Relaxed surfaces of Er5Rh2B8 (P-3m1)

Miller indices refer to the conventional cell with roughly a = 3.3 Å, c = 21.1 Å. A slab's termination, or an adsorbate's site, needn't be the most stable one. Unless it was free, the lattice is the bulk crystal's, which may come from another functional.

A (0001) slab (8 B, 5 Er and 2 Rh atoms), relaxed in r2SCAN:
15
Lattice="3.2568 0 0 -1.6284 2.8204 0 0 0 34.5292" pbc="T T F"
Rh 1.628 0.94 7.679
Er 0 0 9.593
B 1.628 0.94 11.588
B 0 1.88 11.581
Er 0 0 13.451
B 1.628 0.94 15.368
B 0 1.88 15.368
Er 0 0 17.265
B 1.628 0.94 19.161
B 0 1.88 19.162
Er 0 0 21.078
B 1.628 0.94 22.948
B 0 1.88 22.941
Er 0 0 24.936
Rh 0 1.88 26.85
